Relaxed structures from a DFT study of C on As's site at the As core of the Lomer edge dislocation in GaAs (F-43m)

They can include metastable forms and reference structures, such as a clean host or a free molecule. Learned potentials proposed many of the starting structures, and made any amorphous part.

The host alone in the dipole's cell (280 As and 280 Ga atoms), relaxed in r2SCAN:
560
Lattice="19.9079 -20.1493 -2.0116 19.9108 20.1493 1.9971 0 0 16.0337" pbc="T T T"
Ga 19.949 -18.004 -0.007
As 22.043 -16.566 -0.008
As 18.073 -16.512 -0.008
Ga 24.431 -12.284 -0.009
Ga 20.439 -12.25 -0.008
Ga 16.544 -12.141 -0.006
Ga 12.63 -11.978 -0.005
As 26.511 -10.884 -0.01
As 18.531 -10.754 -0.007
As 22.453 -10.812 -0.009
As 10.615 -10.673 -0.004
As 14.638 -10.678 -0.006
Ga 8.633 -6.675 -0.003
Ga 12.597 -6.674 -0.005
Ga 16.497 -6.564 -0.006
Ga 20.367 -6.476 -0.008
Ga 24.377 -6.469 -0.01
Ga 28.468 -6.378 -0.011
Ga 32.582 -6.379 -0.012
As 10.615 -5.361 -0.004
As 6.727 -5.224 -0.003
As 14.503 -5.224 -0.005
As 18.355 -5.037 -0.007
As 22.318 -5.028 -0.009
As 26.356 -4.975 -0.01
As 34.694 -4.976 -0.012
As 30.525 -4.855 -0.011
Ga 9.398 -1.238 -0.004
Ga 11.833 -1.238 -0.004
Ga 5.553 -0.823 -0.002
Ga 15.678 -0.822 -0.007
Ga 1.54 -0.743 -0.001
Ga 19.691 -0.743 -0.008
Ga 23.727 -0.699 -0.009
Ga 37.323 -0.699 -0.014
Ga 27.819 -0.621 -0.01
Ga 33.232 -0.621 -0.012
As 19.554 -19.405 1.997
Ga 18.291 -15.096 1.997
Ga 22.257 -15.142 1.996
As 20.328 -13.673 1.996
As 24.345 -13.738 1.995
As 16.476 -13.519 1.998
Ga 18.53 -9.36 1.997
Ga 22.454 -9.367 1.995
Ga 26.5 -9.394 1.994
Ga 10.615 -9.331 2
Ga 14.626 -9.332 1.998
As 8.606 -8.016 2.001
As 12.623 -8.016 1.999
As 16.578 -7.933 1.998
As 20.47 -7.899 1.996
As 24.463 -7.929 1.994
As 28.511 -7.876 1.993
Ga 10.615 -4.029 2
Ga 6.845 -3.863 2.001
Ga 14.386 -3.863 1.999
Ga 18.16 -3.625 1.997
Ga 22.13 -3.596 1.995
Ga 26.221 -3.52 1.994
Ga 34.83 -3.52 1.992
Ga 30.526 -3.361 1.993
As 8.791 -2.511 2
As 12.439 -2.513 2
As 5.12 -2.214 2.003
As 16.11 -2.213 1.998
As 20.048 -2.148 1.997
As 24.058 -2.118 1.995
As 36.992 -2.118 1.99
As 28.223 -2.024 1.994
As 32.828 -2.024 1.992
Ga 8.182 1.91 2.002
Ga 13.05 1.91 1.998
Ga 4.053 2.098 2.003
Ga 17.179 2.098 1.997
Ga 21.191 2.145 1.996
Ga 25.129 2.205 1.996
Ga 35.923 2.206 1.99
Ga 28.793 2.681 1.993
Ga 32.259 2.681 1.992
As 10.616 3.106 2
As 6.239 3.467 2.002
As 14.992 3.467 1.999
As 19.097 3.584 1.997
As 23.068 3.636 1.996
As 26.77 3.932 1.994
As 34.282 3.933 1.992
As 30.526 4.278 1.993
Ga 8.6 7.718 2.001
Ga 12.633 7.717 2
Ga 16.71 7.865 1.998
Ga 20.703 7.899 1.997
Ga 24.597 8.007 1.995
Ga 28.511 8.171 1.994
As 10.617 9.242 2
As 14.63 9.265 1.999
As 18.689 9.336 1.998
As 22.61 9.395 1.995
As 26.503 9.47 1.995
Ga 24.645 13.585 1.995
Ga 16.765 13.68 1.999
Ga 20.774 13.673 1.997
As 18.824 15.122 1.997
As 22.786 15.111 1.996
Ga 19.949 -18.004 4.001
As 22.043 -16.566 4
As 18.072 -16.512 4.001
Ga 24.431 -12.284 3.999
Ga 20.439 -12.25 4.001
Ga 16.544 -12.141 4.002
Ga 12.63 -11.978 4.003
As 26.511 -10.884 3.998
As 18.531 -10.754 4.002
As 22.453 -10.812 3.999
As 10.615 -10.673 4.004
As 14.638 -10.678 4.003
Ga 8.633 -6.675 4.005
Ga 12.597 -6.674 4.003
Ga 16.497 -6.564 4.002
Ga 20.367 -6.476 4
Ga 24.377 -6.469 3.999
Ga 28.468 -6.378 3.998
Ga 32.582 -6.379 3.997
As 10.614 -5.362 4.004
As 6.727 -5.224 4.005
As 14.503 -5.224 4.003
As 18.355 -5.037 4.001
As 22.318 -5.028 4
As 26.356 -4.975 3.998
As 34.694 -4.976 3.996
As 30.525 -4.855 3.997
Ga 9.398 -1.237 4.004
Ga 11.833 -1.238 4.004
Ga 5.553 -0.822 4.007
Ga 15.678 -0.822 4.002
Ga 1.54 -0.743 4.008
Ga 19.691 -0.743 4.001
Ga 23.727 -0.699 3.999
Ga 37.323 -0.698 3.995
Ga 27.819 -0.621 3.998
Ga 33.233 -0.621 3.996
As 7.749 0.529 4.006
As 13.481 0.53 4.003
As 3.676 0.694 4.008
As 17.554 0.695 4.001
As 21.586 0.744 4
As 25.623 0.816 4
As 35.429 0.818 3.994
As 29.282 1.343 3.997
As 31.77 1.344 3.997
Ga 10.616 4.632 4.004
Ga 6.402 4.91 4.006
Ga 14.831 4.909 4.003
Ga 18.884 5.007 4.001
Ga 22.851 5.053 4
Ga 26.68 5.305 3.998
Ga 34.372 5.306 3.996
Ga 30.526 5.578 3.997
As 8.581 6.213 4.005
As 12.651 6.213 4.004
As 16.795 6.411 4.002
As 20.813 6.476 4.001
As 24.665 6.63 3.999
As 28.516 6.837 3.998
As 32.536 6.837 3.996
Ga 10.617 10.747 4.004
Ga 14.642 10.755 4.003
Ga 18.688 10.781 4.002
Ga 22.612 10.789 4
Ga 26.515 10.816 3.999
As 16.678 12.219 4.003
As 20.671 12.249 4.001
As 24.564 12.216 3.999
As 12.63 12.273 4.004
Ga 22.982 16.524 4.001
Ga 19.012 16.553 4.002
As 21.093 18.001 4.001
As 19.554 -19.405 6.005
Ga 18.291 -15.096 6.005
Ga 22.257 -15.142 6.004
As 20.328 -13.673 6.005
As 24.345 -13.738 6.003
As 16.476 -13.519 6.007
Ga 18.53 -9.36 6.006
Ga 22.454 -9.367 6.003
Ga 26.5 -9.394 6.002
Ga 10.615 -9.331 6.008
Ga 14.626 -9.332 6.007
As 8.606 -8.017 6.009
As 12.624 -8.016 6.008
As 16.578 -7.933 6.007
As 20.47 -7.899 6.005
As 24.463 -7.929 6.003
As 28.511 -7.876 6.002
Ga 10.615 -4.029 6.008
Ga 6.845 -3.863 6.009
Ga 14.386 -3.863 6.008
Ga 18.16 -3.625 6.005
Ga 22.13 -3.596 6.004
Ga 26.221 -3.52 6.002
Ga 34.83 -3.52 6
Ga 30.526 -3.361 6.001
As 8.791 -2.511 6.008
As 12.439 -2.513 6.009
As 5.12 -2.214 6.011
As 16.11 -2.214 6.006
As 20.048 -2.148 6.005
As 24.058 -2.118 6.004
As 36.992 -2.118 5.999
As 28.223 -2.024 6.002
As 32.828 -2.023 6
Ga 8.182 1.91 6.01
Ga 13.05 1.91 6.007
Ga 4.053 2.098 6.012
Ga 17.179 2.098 6.005
Ga 21.191 2.145 6.004
Ga 25.129 2.205 6.004
Ga 35.923 2.206 5.998
Ga 28.793 2.681 6.002
Ga 32.259 2.682 6.001
As 10.616 3.106 6.009
As 6.239 3.467 6.01
As 14.992 3.467 6.007
As 19.097 3.583 6.006
As 23.068 3.636 6.005
As 26.77 3.932 6.002
As 34.282 3.933 6
As 30.526 4.278 6.001
Ga 8.6 7.718 6.009
Ga 12.633 7.717 6.008
Ga 16.71 7.865 6.007
Ga 20.703 7.899 6.005
Ga 24.597 8.007 6.003
Ga 28.511 8.171 6.002
As 10.617 9.242 6.009
As 14.63 9.265 6.007
As 18.689 9.336 6.006
As 22.61 9.395 6.004
As 26.503 9.47 6.003
Ga 24.645 13.585 6.003
Ga 16.765 13.68 6.007
Ga 20.774 13.673 6.005
As 18.824 15.122 6.006
As 22.786 15.111 6.005
Ga 19.949 -18.004 8.009
As 22.043 -16.566 8.008
As 18.073 -16.512 8.009
Ga 24.431 -12.284 8.007
Ga 20.439 -12.25 8.009
Ga 16.544 -12.141 8.011
Ga 12.63 -11.978 8.012
As 26.511 -10.884 8.007
As 18.531 -10.754 8.01
As 22.453 -10.812 8.008
As 10.615 -10.673 8.013
As 14.638 -10.678 8.011
Ga 8.633 -6.675 8.014
Ga 12.597 -6.674 8.012
Ga 16.497 -6.564 8.011
Ga 20.367 -6.476 8.009
Ga 24.377 -6.469 8.007
Ga 28.468 -6.378 8.006
Ga 32.582 -6.379 8.005
As 10.614 -5.361 8.013
As 6.727 -5.224 8.013
As 14.503 -5.224 8.012
As 18.355 -5.037 8.009
As 22.318 -5.028 8.008
As 26.356 -4.975 8.006
As 34.694 -4.976 8.004
As 30.525 -4.855 8.005
Ga 9.398 -1.238 8.013
Ga 11.833 -1.238 8.013
Ga 5.553 -0.822 8.015
Ga 15.677 -0.822 8.01
Ga 1.54 -0.743 8.016
Ga 19.691 -0.743 8.009
Ga 23.727 -0.699 8.008
Ga 37.323 -0.699 8.003
Ga 27.819 -0.621 8.006
Ga 33.232 -0.621 8.005
As 7.749 0.529 8.014
As 13.481 0.53 8.011
As 3.676 0.694 8.016
As 17.554 0.695 8.009
As 21.586 0.744 8.009
As 25.623 0.817 8.008
As 35.429 0.818 8.003
As 29.282 1.343 8.006
As 31.77 1.344 8.005
Ga 10.616 4.632 8.013
Ga 6.402 4.91 8.014
Ga 14.831 4.909 8.011
Ga 18.884 5.007 8.01
Ga 22.851 5.053 8.009
Ga 26.68 5.305 8.007
Ga 34.372 5.306 8.004
Ga 30.526 5.578 8.005
As 8.581 6.213 8.013
As 12.651 6.213 8.012
As 16.795 6.411 8.011
As 20.813 6.476 8.009
As 24.665 6.63 8.007
As 28.516 6.837 8.006
As 32.536 6.838 8.005
Ga 10.617 10.747 8.013
Ga 14.642 10.755 8.012
Ga 18.688 10.781 8.011
Ga 22.612 10.789 8.008
Ga 26.515 10.816 8.007
As 16.678 12.219 8.011
As 20.671 12.249 8.009
As 24.564 12.216 8.007
As 12.63 12.273 8.012
Ga 22.982 16.524 8.009
Ga 19.012 16.553 8.01
As 21.093 18.001 8.009
As 19.554 -19.405 10.014
Ga 18.291 -15.096 10.014
Ga 22.257 -15.142 10.013
As 20.328 -13.673 10.013
As 24.345 -13.738 10.012
As 16.476 -13.519 10.015
Ga 18.529 -9.36 10.014
Ga 22.454 -9.367 10.012
Ga 26.5 -9.394 10.011
Ga 10.615 -9.331 10.017
Ga 14.626 -9.332 10.015
As 8.606 -8.016 10.018
As 12.623 -8.016 10.016
As 16.578 -7.933 10.015
As 20.47 -7.899 10.013
As 24.463 -7.929 10.011
As 28.511 -7.876 10.01
Ga 10.615 -4.029 10.017
Ga 6.845 -3.863 10.018
Ga 14.386 -3.863 10.016
Ga 18.16 -3.625 10.014
Ga 22.13 -3.596 10.012
Ga 26.221 -3.52 10.011
Ga 34.83 -3.52 10.009
Ga 30.526 -3.361 10.01
As 8.791 -2.511 10.017
As 12.439 -2.513 10.017
As 5.12 -2.214 10.019
As 16.11 -2.213 10.014
As 20.048 -2.148 10.013
As 24.058 -2.118 10.012
As 36.992 -2.118 10.007
As 28.223 -2.024 10.011
As 32.828 -2.024 10.009
Ga 8.182 1.91 10.018
Ga 13.05 1.91 10.015
Ga 4.053 2.098 10.02
Ga 17.179 2.098 10.014
Ga 21.191 2.145 10.013
Ga 25.129 2.205 10.013
Ga 35.923 2.206 10.007
Ga 28.793 2.681 10.01
Ga 32.259 2.681 10.009
As 10.616 3.106 10.017
As 6.239 3.467 10.019
As 14.992 3.467 10.015
As 19.097 3.583 10.014
As 23.068 3.636 10.013
As 26.77 3.932 10.011
As 34.282 3.933 10.008
As 30.526 4.278 10.01
Ga 8.6 7.718 10.018
Ga 12.633 7.717 10.016
Ga 16.71 7.865 10.015
Ga 20.703 7.899 10.013
Ga 24.597 8.007 10.012
Ga 28.511 8.171 10.011
As 10.617 9.242 10.017
As 14.63 9.265 10.016
As 18.689 9.336 10.015
As 22.61 9.395 10.012
As 26.503 9.47 10.011
Ga 24.645 13.585 10.012
Ga 16.765 13.68 10.016
Ga 20.774 13.673 10.014
As 18.824 15.122 10.014
As 22.786 15.111 10.013
Ga 19.949 -18.004 12.018
As 22.043 -16.566 12.017
As 18.073 -16.512 12.018
Ga 24.431 -12.284 12.016
Ga 20.439 -12.25 12.017
Ga 16.544 -12.141 12.019
Ga 12.63 -11.978 12.02
As 26.511 -10.884 12.015
As 18.531 -10.754 12.019
As 22.453 -10.812 12.016
As 10.615 -10.673 12.021
As 14.638 -10.678 12.019
Ga 8.633 -6.675 12.022
Ga 12.597 -6.674 12.02
Ga 16.497 -6.564 12.019
Ga 20.367 -6.476 12.017
Ga 24.377 -6.469 12.015
Ga 28.468 -6.378 12.014
Ga 32.582 -6.379 12.013
As 10.614 -5.361 12.021
As 6.727 -5.224 12.022
As 14.503 -5.224 12.02
As 18.355 -5.037 12.018
As 22.318 -5.028 12.017
As 26.356 -4.975 12.015
As 34.694 -4.976 12.013
As 30.525 -4.855 12.014
Ga 9.398 -1.237 12.021
Ga 11.833 -1.238 12.021
Ga 5.553 -0.822 12.024
Ga 15.677 -0.822 12.019
Ga 1.54 -0.743 12.024
Ga 19.691 -0.743 12.018
Ga 23.727 -0.699 12.016
Ga 37.323 -0.698 12.011
Ga 27.819 -0.621 12.015
Ga 33.233 -0.621 12.013
As 7.749 0.529 12.023
As 13.481 0.53 12.019
As 3.676 0.694 12.025
As 17.554 0.695 12.018
As 21.586 0.744 12.017
As 25.622 0.816 12.017
As 35.429 0.818 12.011
As 29.282 1.343 12.014
As 31.77 1.344 12.013
Ga 10.616 4.632 12.021
Ga 6.402 4.91 12.023
Ga 14.831 4.909 12.02
Ga 18.884 5.007 12.018
Ga 22.851 5.053 12.017
Ga 26.68 5.305 12.015
Ga 34.372 5.306 12.013
Ga 30.526 5.578 12.014
As 8.581 6.213 12.022
As 12.651 6.213 12.021
As 16.795 6.411 12.019
As 20.813 6.476 12.018
As 24.665 6.63 12.016
As 28.516 6.837 12.015
As 32.536 6.837 12.013
Ga 10.617 10.747 12.021
Ga 14.642 10.755 12.02
Ga 18.688 10.781 12.019
Ga 22.612 10.789 12.016
Ga 26.515 10.816 12.016
As 16.678 12.219 12.02
As 20.671 12.249 12.018
As 24.564 12.216 12.016
As 12.63 12.273 12.021
Ga 22.982 16.524 12.017
Ga 19.012 16.553 12.019
As 21.093 18.001 12.017
As 19.554 -19.405 14.022
Ga 18.291 -15.096 14.022
Ga 22.257 -15.142 14.021
As 20.328 -13.673 14.021
As 24.345 -13.738 14.02
As 16.476 -13.519 14.023
Ga 18.529 -9.36 14.023
Ga 22.454 -9.367 14.02
Ga 26.5 -9.394 14.019
Ga 10.615 -9.331 14.025
Ga 14.626 -9.332 14.024
As 8.606 -8.016 14.026
As 12.623 -8.016 14.024
As 16.578 -7.933 14.023
As 20.47 -7.899 14.021
As 24.463 -7.929 14.02
As 28.511 -7.876 14.019
Ga 10.615 -4.029 14.025
Ga 6.845 -3.863 14.026
Ga 14.386 -3.863 14.025
Ga 18.16 -3.625 14.022
Ga 22.13 -3.596 14.021
Ga 26.221 -3.52 14.019
Ga 34.83 -3.52 14.017
Ga 30.526 -3.361 14.018
As 8.791 -2.511 14.025
As 12.439 -2.513 14.025
As 5.12 -2.214 14.028
As 16.11 -2.213 14.023
As 20.048 -2.148 14.022
As 24.058 -2.118 14.021
As 36.992 -2.118 14.016
As 28.223 -2.024 14.019
As 32.828 -2.024 14.017
Ga 8.182 1.91 14.027
Ga 13.049 1.91 14.024
Ga 4.053 2.098 14.029
Ga 17.179 2.098 14.022
Ga 21.191 2.145 14.021
Ga 25.129 2.205 14.021
Ga 35.923 2.206 14.015
Ga 28.793 2.681 14.018
Ga 32.259 2.681 14.017
As 10.616 3.107 14.025
As 6.239 3.467 14.027
As 14.992 3.467 14.024
As 19.097 3.583 14.022
As 23.068 3.636 14.021
As 26.77 3.932 14.019
As 34.282 3.933 14.017
As 30.526 4.278 14.018
Ga 8.6 7.718 14.026
Ga 12.633 7.717 14.025
Ga 16.71 7.865 14.023
Ga 20.703 7.899 14.022
Ga 24.597 8.007 14.02
Ga 28.511 8.171 14.019
As 10.617 9.242 14.025
As 14.63 9.265 14.024
As 18.689 9.336 14.023
As 22.61 9.395 14.021
As 26.503 9.47 14.02
Ga 24.644 13.585 14.02
Ga 16.765 13.68 14.024
Ga 20.774 13.673 14.022
As 18.824 15.122 14.023
As 22.786 15.111 14.021
As 7.749 0.529 16.031
As 13.481 0.53 16.028
As 3.676 0.694 16.033
As 17.554 0.695 16.026
As 21.586 0.744 16.025
As 25.623 0.816 16.025
As 35.429 0.818 16.02
As 29.282 1.343 16.023
As 31.77 1.344 16.022
Ga 10.616 4.632 16.03
Ga 6.402 4.91 16.031
Ga 14.831 4.909 16.028
Ga 18.884 5.007 16.026
Ga 22.851 5.053 16.026
Ga 26.68 5.305 16.024
Ga 34.372 5.306 16.021
Ga 30.526 5.578 16.022
As 8.581 6.213 16.03
As 12.651 6.213 16.029
As 16.795 6.411 16.028
As 20.813 6.476 16.026
As 24.665 6.63 16.024
As 28.516 6.837 16.023
As 32.535 6.838 16.021
Ga 10.617 10.747 16.03
Ga 14.642 10.755 16.029
Ga 18.688 10.781 16.027
Ga 22.612 10.789 16.025
Ga 26.515 10.816 16.024
As 16.678 12.219 16.028
As 20.671 12.249 16.026
As 24.564 12.216 16.024
As 12.63 12.273 16.029
Ga 22.982 16.524 16.026
Ga 19.012 16.553 16.027
As 21.093 18.001 16.026
